Relaxed point defects in Cu2ZnSnTe2Se2 (C2)

Each is one defect in a periodic cell, named by the atoms that it adds and removes. Nearby atoms may have rearranged, and its site needn't be the most stable one. Unless it was free, the lattice is the bulk crystal's, which may come from another functional.

Ni in place of one Cu atom (Cu11NiSe12Sn6Te12Zn6, charge +1, atomic moments summing to 1.8 μB), loosely relaxed in r2SCAN+rVV10:
48
Lattice="-3.9505 8.8227 -5.2636 3.9505 8.8227 5.2636 5.2267 0 -10.509" pbc="T T T"
Se 2.077 7.314 -13.882
Cu 2.7 5.932 -12.01
Cu 2.684 11.736 -11.992
Te 0.748 10.35 -11.058
Zn 5.219 3.049 -10.493
Zn 5.251 8.921 -10.461
Te 3.145 7.409 -9.964
Te 3.15 13.272 -10
Cu 1.222 8.834 -9.064
Se 6.013 4.352 -8.556
Se -0.561 7.298 -8.572
Se 6.006 10.248 -8.533
Sn 3.922 5.75 -7.883
Sn 3.923 11.654 -7.886
Sn 3.905 17.534 -7.892
Se 1.827 4.373 -7.197
Se 1.833 10.253 -7.225
Cu 0.038 5.903 -6.711
Cu 6.585 8.828 -6.684
Cu 0.029 11.755 -6.685
Te 4.667 7.396 -5.778
Te -1.867 10.281 -5.771
Te 4.724 13.33 -5.828
Zn 2.611 3.056 -5.259
Zn 2.615 8.98 -5.268
Zn 2.622 14.828 -5.263
Te 0.509 7.438 -4.728
Te 7.071 10.366 -4.708
Te 0.537 13.293 -4.715
Cu 5.168 5.846 -3.806
Cu 5.168 11.823 -3.809
Ni -1.377 8.837 -3.742
Se 3.375 4.334 -3.283
Se 3.41 10.252 -3.307
Sn 1.291 17.495 -2.657
Sn 1.302 5.765 -2.62
Sn 1.342 11.663 -2.637
Se -0.765 4.343 -1.953
Se 5.791 7.272 -1.97
Se -0.737 10.214 -1.941
Cu 4.026 8.829 -1.471
Te 2.111 7.418 -0.54
Te 2.092 13.286 -0.536
Zn 0 14.811 -0.043
Te 4.476 10.355 0.534
Cu 2.567 5.887 1.453
Cu 2.562 11.775 1.457
Se 3.148 7.306 3.301

Ni in place of one Cu atom (Cu11NiSe12Sn6Te12Zn6, charge -1, atomic moments summing to 1.6 μB), loosely relaxed in r2SCAN+rVV10:
48
Lattice="-3.9505 8.8227 -5.2636 3.9505 8.8227 5.2636 5.2267 0 -10.509" pbc="T T T"
Se 2.277 7.202 -13.91
Cu 2.695 5.88 -11.973
Cu 2.698 11.748 -11.97
Te 0.739 10.376 -11.06
Zn 5.217 3.058 -10.495
Zn 5.197 8.932 -10.518
Te 3.113 7.407 -9.961
Te 3.177 13.299 -9.989
Cu 1.2 8.854 -9.07
Se -0.581 7.309 -8.562
Se 5.989 10.237 -8.568
Se 6.007 4.357 -8.539
Sn 3.917 5.76 -7.885
Sn 3.928 11.659 -7.879
Sn 3.977 17.406 -7.907
Se 1.817 4.388 -7.2
Se 1.854 10.243 -7.209
Cu 0.049 5.943 -6.674
Cu 6.591 8.854 -6.69
Cu 0.059 11.772 -6.704
Te 4.684 7.401 -5.784
Te -1.851 10.354 -5.775
Te 4.685 13.334 -5.799
Zn 2.611 3.036 -5.28
Zn 2.572 14.845 -5.261
Zn 2.616 8.965 -5.25
Te 0.519 7.47 -4.677
Te 7.097 10.384 -4.708
Te 0.518 13.294 -4.704
Cu 5.17 5.856 -3.799
Ni -1.386 8.877 -3.834
Cu 5.173 11.809 -3.807
Se 3.426 4.283 -3.336
Se 3.416 10.25 -3.305
Sn 1.344 5.724 -2.642
Sn 1.323 11.645 -2.618
Sn 1.287 17.541 -2.622
Se -0.768 10.198 -1.997
Se -0.756 4.329 -1.935
Se 5.687 7.25 -1.931
Cu 3.962 8.831 -1.454
Te 2.046 7.42 -0.544
Te 2.102 13.292 -0.539
Zn 0.027 14.825 -0.026
Te 4.469 10.354 0.536
Cu 2.546 5.903 1.442
Cu 2.558 11.778 1.469
Se 3.153 7.306 3.306

Ni in place of one Cu atom (Cu11NiSe12Sn6Te12Zn6, atomic moments summing to 0.9 μB), loosely relaxed in r2SCAN+rVV10:
48
Lattice="-3.9505 8.8227 -5.2636 3.9505 8.8227 5.2636 5.2267 0 -10.509" pbc="T T T"
Se 2.11 7.27 -13.844
Cu 2.686 5.89 -11.967
Cu 2.712 11.717 -12.003
Te 0.752 10.336 -11.085
Zn 5.224 3.055 -10.501
Te 3.145 7.408 -9.965
Te 3.147 13.254 -10.002
Cu 1.217 8.834 -9.072
Se -0.573 7.306 -8.564
Se 6.001 10.231 -8.559
Se 6.006 4.349 -8.545
Sn 3.917 5.75 -7.881
Sn 3.917 11.627 -7.882
Sn 3.938 17.498 -7.913
Se 1.819 4.378 -7.192
Se 1.829 10.232 -7.217
Cu 0.048 5.935 -6.681
Cu 6.591 8.834 -6.693
Cu 0.056 11.776 -6.713
Te 4.665 7.411 -5.78
Te -1.85 10.351 -5.789
Te 4.703 13.3 -5.804
Zn 2.616 3.035 -5.268
Zn 2.612 14.825 -5.251
Zn 2.577 8.946 -5.243
Te 0.45 7.462 -4.669
Te 7.082 10.362 -4.705
Te 0.527 13.298 -4.716
Cu 5.183 5.86 -3.815
Ni -1.463 8.867 -3.818
Cu 5.167 11.797 -3.788
Se 3.398 4.33 -3.316
Se 3.395 10.239 -3.303
Sn 1.309 5.734 -2.64
Sn 1.319 11.653 -2.632
Sn 1.287 17.527 -2.618
Se -0.771 4.334 -1.954
Se 5.801 7.273 -1.968
Se -0.739 10.177 -2.01
Cu 4.018 8.814 -1.468
Te 2.096 7.399 -0.558
Te 2.094 13.3 -0.531
Zn 0.015 8.928 -0.011
Zn -0.006 14.812 -0.015
Te 4.477 10.338 0.533
Cu 2.555 5.893 1.451
Cu 2.564 11.767 1.452
Se 3.15 7.296 3.309

Ni in place of one Cu atom (Cu11NiSe12Sn6Te12Zn6, charge +2, atomic moments summing to 0.9 μB), loosely relaxed in r2SCAN+rVV10:
48
Lattice="-3.9505 8.8227 -5.2636 3.9505 8.8227 5.2636 5.2267 0 -10.509" pbc="T T T"
Se 2.084 7.311 -13.88
Cu 2.698 5.921 -12.012
Cu 2.679 11.725 -11.988
Te 0.738 10.349 -11.05
Zn 5.223 3.066 -10.492
Zn 5.248 8.937 -10.462
Te 3.151 7.406 -9.975
Te 3.153 13.271 -10.009
Cu 1.226 8.824 -9.064
Se -0.559 7.292 -8.57
Se 6.017 4.347 -8.547
Se 6.008 10.244 -8.529
Sn 3.922 5.757 -7.884
Sn 3.923 11.667 -7.886
Sn 3.907 17.54 -7.896
Se 1.824 4.371 -7.202
Se 1.836 10.248 -7.227
Cu 0.035 5.896 -6.709
Cu 6.587 8.822 -6.681
Cu 0.028 11.741 -6.684
Te 4.669 7.394 -5.775
Te -1.873 10.282 -5.76
Te 4.718 13.331 -5.819
Zn 2.61 3.074 -5.258
Zn 2.619 8.986 -5.265
Zn 2.616 14.839 -5.264
Te 0.509 7.438 -4.733
Te 7.079 10.372 -4.716
Te 0.537 13.287 -4.723
Cu 5.17 5.839 -3.809
Cu 5.17 11.816 -3.811
Ni -1.375 8.832 -3.743
Se 3.379 4.331 -3.279
Se 3.411 10.25 -3.304
Sn 1.293 17.511 -2.652
Sn 1.306 5.772 -2.621
Sn 1.341 11.67 -2.633
Se -0.762 4.341 -1.958
Se 5.787 7.27 -1.974
Se -0.738 10.214 -1.947
Cu 4.021 8.822 -1.469
Te 2.102 7.416 -0.533
Te 2.083 13.29 -0.526
Zn -0.005 14.83 -0.044
Te 4.483 10.353 0.528
Cu 2.567 5.877 1.45
Cu 2.566 11.767 1.456
Se 3.146 7.304 3.292

One Te vacancy (Cu12Se12Sn6Te11Zn6), relaxed in r2SCAN+rVV10:
47
Lattice="-3.9505 8.8227 -5.2636 3.9505 8.8227 5.2636 13.1276 0 0.0182" pbc="T T T"
Cu -1.45 8.76 -3.838
Se 9.855 7.312 -3.295
Se 3.384 10.215 -3.296
Sn 1.306 11.643 -2.653
Sn 1.271 5.786 -2.607
Sn 8.095 9.001 -2.13
Se -0.793 4.342 -1.981
Se 5.912 7.367 -2.012
Se -0.777 10.182 -2.001
Se 5.777 13.153 -2.023
Cu 10.914 11.995 -1.614
Cu 3.957 2.945 -1.455
Cu 10.526 5.868 -1.517
Cu 4.046 8.759 -1.501
Cu 3.994 14.69 -1.483
Te 2.042 13.307 -0.555
Te 2.066 1.529 -0.532
Te 8.642 4.451 -0.535
Te 2.086 7.424 -0.53
Te 8.665 16.267 -0.538
Zn 6.539 6.002 -0.125
Zn 6.552 0.112 0.013
Zn 13.022 2.986 -0.022
Zn 13.138 8.966 0.034
Zn 6.209 12.217 0.149
Zn 13.06 14.843 0.056
Te 4.475 4.477 0.522
Te 11.035 7.418 0.476
Te 4.509 10.304 0.505
Te 10.98 13.239 0.545
Te 4.471 16.219 0.523
Te 11.1 1.406 0.683
Cu 9.142 2.855 1.396
Cu 2.531 5.848 1.442
Cu 2.593 11.761 1.41
Cu 9.158 14.779 1.461
Cu 9.249 8.525 1.843
Se 13.833 4.345 1.911
Se 7.299 7.252 1.908
Se 13.952 10.223 1.987
Se 7.363 13.228 1.976
Sn 11.803 5.813 2.639
Sn 11.855 11.622 2.632
Sn 5.255 8.686 2.661
Se 3.167 7.267 3.28
Se 9.726 10.259 3.321
Cu 14.571 8.827 3.863
